Relaxed surfaces of Zr5Ge3C (P63/mcm)

Miller indices refer to the conventional cell with roughly a = 8.1 Å, c = 5.6 Å. A slab's termination, or an adsorbate's site, needn't be the most stable one. Unless it was free, the lattice is the bulk crystal's, which may come from another functional.

A (10-10) slab (4 C, 12 Ge and 20 Zr atoms), relaxed in r2SCAN:
36
Lattice="5.7247 0 0 0 8.0369 0 0 0 27.566" pbc="T T F"
Ge 1.431 2.332 7.532
Ge 4.293 5.704 7.532
Zr 0 0 7.992
Zr 2.862 0 7.992
Zr 4.293 3.124 8.701
Zr 1.431 4.913 8.701
Ge 4.293 0.782 10.296
Zr 1.431 2.182 10.322
C 0 4.018 10.293
C 2.862 4.018 10.293
Zr 4.293 5.855 10.322
Ge 1.431 7.255 10.296
Zr 4.293 3.083 11.915
Zr 1.431 4.954 11.915
Zr 0 0 12.616
Zr 2.862 0 12.616
Ge 1.431 2.398 13.107
Ge 4.293 5.639 13.107
Ge 4.293 1.62 14.459
Ge 1.431 6.417 14.459
Zr 0 4.018 14.95
Zr 2.862 4.018 14.95
Zr 1.431 0.936 15.651
Zr 4.293 7.101 15.651
Zr 4.293 1.837 17.244
Zr 1.431 6.2 17.244
C 0 0 17.273
C 2.862 0 17.273
Ge 1.431 3.236 17.27
Ge 4.293 4.801 17.27
Zr 1.431 0.894 18.865
Zr 4.293 7.143 18.865
Zr 0 4.018 19.574
Zr 2.862 4.018 19.574
Ge 4.293 1.686 20.034
Ge 1.431 6.351 20.034

A (10-10) slab with Ge6Zr10 beyond the crystal's formula (6 C, 24 Ge and 40 Zr atoms), relaxed in r2SCAN:
70
Lattice="8.0369 0 0 0 11.4493 0 0 0 27.566" pbc="T T F"
Ge 5.71 1.46 7.532
Ge 2.327 9.989 7.532
Ge 2.38 4.369 7.568
Ge 5.657 7.08 7.568
Zr 0 0 8.033
Zr 0.025 2.884 8.007
Zr 0 5.725 7.958
Zr 8.012 8.565 8.007
Zr 4.96 4.164 8.607
Zr 3.077 7.285 8.607
Zr 3.12 1.411 8.686
Zr 4.916 10.038 8.686
C 4.018 0 10.294
Zr 5.871 1.426 10.33
Ge 0.808 1.461 10.294
C 4.031 2.952 10.288
Zr 2.115 4.224 10.325
Ge 7.196 4.349 10.29
Ge 0.841 7.101 10.29
Zr 5.922 7.226 10.325
C 4.006 8.497 10.288
Zr 2.166 10.023 10.33
Ge 7.229 9.988 10.294
Zr 3.085 1.425 11.923
Zr 4.952 10.024 11.923
Zr 4.984 4.224 11.972
Zr 3.053 7.225 11.972
Zr 0 0 12.577
Zr 0.008 2.875 12.608
Zr 0 5.725 12.645
Zr 8.029 8.575 12.608
Ge 5.638 1.449 13.094
Ge 2.429 4.327 13.077
Ge 5.608 7.122 13.077
Ge 2.399 10 13.094
Ge 1.59 1.398 14.489
Ge 6.417 4.276 14.472
Ge 1.62 7.174 14.472
Ge 6.447 10.052 14.489
Zr 4.018 0 14.921
Zr 4.01 2.85 14.958
Zr 4.018 5.725 14.989
Zr 4.027 8.599 14.958
Zr 7.071 1.501 15.594
Zr 0.934 4.299 15.643
Zr 7.103 7.15 15.643
Zr 0.966 9.949 15.594
Zr 1.903 1.501 17.241
Zr 6.184 4.298 17.236
Zr 1.853 7.151 17.236
Zr 6.134 9.948 17.241
Ge 4.86 1.376 17.276
C 8.024 2.773 17.278
Ge 3.21 4.264 17.272
C 0 5.725 17.272
Ge 4.827 7.186 17.272
C 0.012 8.677 17.278
Ge 3.177 10.073 17.276
Zr 0.898 4.313 18.88
Zr 7.139 7.136 18.88
Zr 7.095 1.561 18.959
Zr 0.942 9.888 18.959
Zr 4.018 5.725 19.533
Zr 4.018 0 19.608
Zr 3.993 2.84 19.559
Zr 4.043 8.609 19.559
Ge 1.639 1.356 19.998
Ge 6.346 4.264 20.034
Ge 1.691 7.185 20.034
Ge 6.398 10.094 19.998

A (10-10) slab with Ge2 beyond the crystal's formula (8 C, 26 Ge and 40 Zr atoms), relaxed in r2SCAN:
74
Lattice="8.0369 0 0 0 11.4493 0 0 0 30.2746" pbc="T T F"
Ge 1.729 7.568 7.703
Ge 5.695 1.399 8.887
Ge 2.346 4.155 8.889
Ge 5.689 7.028 8.923
Ge 2.312 9.834 8.851
Zr 0.082 5.768 9.23
Zr 0.009 0.03 9.305
Zr 8.021 2.846 9.389
Zr 7.906 8.598 9.36
Zr 3.136 7.168 10.047
Zr 3.133 1.502 10.073
Zr 4.93 4.312 10.056
Zr 4.901 10.058 10.078
C 3.992 0.012 11.627
Ge 7.262 4.344 11.631
Ge 0.777 7.119 11.63
Ge 0.794 1.365 11.654
Zr 5.863 1.44 11.686
C 4.029 2.869 11.661
Zr 2.186 4.316 11.675
C 4.021 5.712 11.674
Zr 5.836 7.154 11.703
C 4.034 8.604 11.675
Zr 2.16 10.023 11.663
Ge 7.252 10.102 11.658
Zr 3.083 1.434 13.273
Zr 4.96 4.281 13.27
Zr 3.081 7.165 13.261
Zr 4.945 10.03 13.268
Zr 8.033 2.865 13.937
Zr 8.023 8.589 13.938
Zr 0.008 0.003 14.008
Zr 0.013 5.727 13.984
Ge 5.636 1.445 14.46
Ge 2.402 4.256 14.46
Ge 5.635 7.156 14.474
Ge 2.397 9.979 14.453
Ge 1.621 1.471 15.821
Ge 6.42 4.294 15.8
Ge 1.616 7.193 15.815
Ge 6.42 10.004 15.815
Zr 4.033 2.86 16.337
Zr 4.005 5.723 16.291
Zr 4.022 8.584 16.337
Zr 4.011 11.446 16.267
Zr 7.11 1.419 17.007
Zr 0.937 4.285 17.014
Zr 7.095 7.168 17.005
Zr 0.935 10.015 17.002
Ge 4.804 1.347 18.617
Zr 1.859 1.426 18.611
C 8.021 2.846 18.599
Ge 3.242 4.331 18.645
Zr 6.22 4.295 18.572
C 8.035 5.737 18.601
Zr 1.832 7.134 18.6
Ge 4.793 7.106 18.644
C 8.026 8.58 18.614
Zr 6.192 10.009 18.589
Ge 3.224 10.085 18.621
C 0.026 11.438 18.648
Zr 7.154 1.391 20.197
Zr 0.883 4.281 20.228
Zr 7.126 7.138 20.218
Zr 0.885 9.948 20.202
Zr 4.149 2.851 20.914
Zr 4.035 8.604 20.886
Zr 3.936 5.681 21.045
Zr 4.01 11.419 20.97
Ge 1.707 1.615 21.423
Ge 6.366 4.421 21.352
Ge 1.672 7.295 21.385
Ge 6.36 10.05 21.387
Ge 2.289 3.882 22.572

A (10-10) slab with Ge8Zr12 beyond the crystal's formula (2 C, 14 Ge and 22 Zr atoms), relaxed in r2SCAN:
38
Lattice="5.7247 0 0 0 8.0369 0 0 0 28.9203" pbc="T T F"
Ge 1.431 3.135 7.509
Ge 4.293 4.902 7.509
Zr 4.293 2.125 7.592
Zr 1.431 5.912 7.592
Zr 1.431 0.992 9.183
Zr 4.293 7.045 9.183
Zr 0 4.018 9.841
Zr 2.862 4.018 9.841
Ge 4.293 1.559 10.215
Ge 1.431 6.478 10.215
Ge 1.431 2.402 11.674
Ge 4.293 5.635 11.674
Zr 0 0 12.14
Zr 2.862 0 12.14
Zr 4.293 3.091 12.863
Zr 1.431 4.946 12.863
Ge 4.293 0.78 14.46
Zr 1.431 2.17 14.46
C 0 4.018 14.46
C 2.862 4.018 14.46
Zr 4.293 5.867 14.46
Ge 1.431 7.257 14.46
Zr 4.293 3.091 16.057
Zr 1.431 4.946 16.057
Zr 0 0 16.78
Zr 2.862 0 16.78
Ge 1.431 2.402 17.246
Ge 4.293 5.635 17.246
Ge 4.293 1.559 18.706
Ge 1.431 6.478 18.706
Zr 0 4.018 19.079
Zr 2.862 4.018 19.079
Zr 1.431 0.992 19.737
Zr 4.293 7.045 19.737
Zr 4.293 2.125 21.329
Zr 1.431 5.912 21.329
Ge 1.431 3.135 21.412
Ge 4.293 4.902 21.412

A (10-10) slab with C2Ge2Zr6 beyond the crystal's formula (8 C, 20 Ge and 36 Zr atoms), relaxed in r2SCAN:
64
Lattice="5.7247 0 0 0 16.0737 0 0 0 27.566" pbc="T T F"
Ge 1.431 2.38 7.53
Ge 4.293 13.703 7.517
Zr 0 0.005 8.027
Zr 2.862 0.005 8.027
Zr 4.293 3.014 8.742
Zr 1.431 13.063 8.727
Zr 4.293 11.277 8.834
Zr 1.431 4.798 8.853
Ge 1.431 7.201 10.229
Ge 4.293 8.869 10.229
Ge 4.293 0.798 10.333
C 2.88 4.02 10.274
C 5.707 4.02 10.274
Zr 4.293 5.885 10.329
Zr 1.431 10.183 10.297
C 0.017 12.055 10.257
C 2.845 12.055 10.257
Ge 1.431 15.281 10.33
Zr 1.431 2.114 10.378
Zr 4.293 13.967 10.36
Zr 4.293 3.103 11.928
Zr 1.431 4.956 11.947
Zr 4.293 11.124 11.922
Zr 1.431 12.968 11.903
Zr 0.001 0.016 12.649
Zr 2.861 0.016 12.649
Zr 2.863 8.025 12.551
Zr 5.724 8.025 12.551
Ge 1.431 2.436 13.126
Ge 4.293 5.618 13.101
Ge 1.431 10.43 13.065
Ge 4.293 13.667 13.098
Ge 4.293 9.619 14.44
Ge 4.293 1.625 14.501
Ge 1.431 6.437 14.465
Ge 1.431 14.462 14.468
Zr 2.863 12.04 14.917
Zr 5.724 12.04 14.917
Zr 0.001 4.03 15.015
Zr 2.862 4.03 15.015
Zr 1.431 0.931 15.644
Zr 4.293 7.1 15.619
Zr 1.431 8.952 15.638
Zr 4.293 15.161 15.663
Zr 1.431 6.17 17.237
Zr 4.293 9.941 17.188
Ge 1.431 11.258 17.233
Ge 4.293 12.848 17.236
Zr 1.431 14.162 17.206
C 2.879 0.001 17.309
C 5.708 0.001 17.309
Zr 4.293 1.872 17.269
Ge 1.431 3.186 17.337
Ge 4.293 4.855 17.337
C 0.018 8.035 17.292
C 2.844 8.035 17.292
Zr 1.431 0.778 18.732
Zr 4.293 7.257 18.713
Zr 1.431 9.041 18.824
Zr 4.293 15.066 18.839
Zr 0 12.05 19.539
Zr 2.862 12.05 19.539
Ge 4.293 9.675 20.036
Ge 1.431 14.426 20.049

A (10-10) slab with Ge6Zr10 beyond the crystal's formula (2 C, 12 Ge and 20 Zr atoms), relaxed in r2SCAN:
34
Lattice="5.7247 0 0 0 8.0369 0 0 0 27.566" pbc="T T F"
Ge 1.446 2.373 7.568
Ge 4.279 5.664 7.568
Zr 2.862 0 7.954
Zr 0 0 8.059
Zr 4.412 3.08 8.604
Zr 1.313 4.957 8.604
Ge 4.228 0.864 10.291
Zr 1.386 2.097 10.331
C 0 4.018 10.29
Zr 4.339 5.94 10.331
Ge 1.497 7.173 10.291
Zr 4.367 3.053 11.978
Zr 1.357 4.984 11.978
Zr 0 0 12.562
Zr 2.862 0 12.649
Ge 1.476 2.432 13.063
Ge 4.249 5.605 13.063
Ge 4.338 1.586 14.503
Ge 1.386 6.451 14.503
Zr 0 4.018 14.917
Zr 2.862 4.018 15.004
Zr 1.505 0.966 15.588
Zr 4.22 7.071 15.588
Zr 4.248 1.921 17.235
Zr 1.477 6.116 17.235
C 2.862 0 17.276
Ge 1.365 3.154 17.275
Ge 4.359 4.883 17.275
Zr 1.549 0.939 18.962
Zr 4.175 7.098 18.962
Zr 2.862 4.018 19.507
Zr 0 4.018 19.612
Ge 4.308 1.645 19.998
Ge 1.416 6.391 19.998
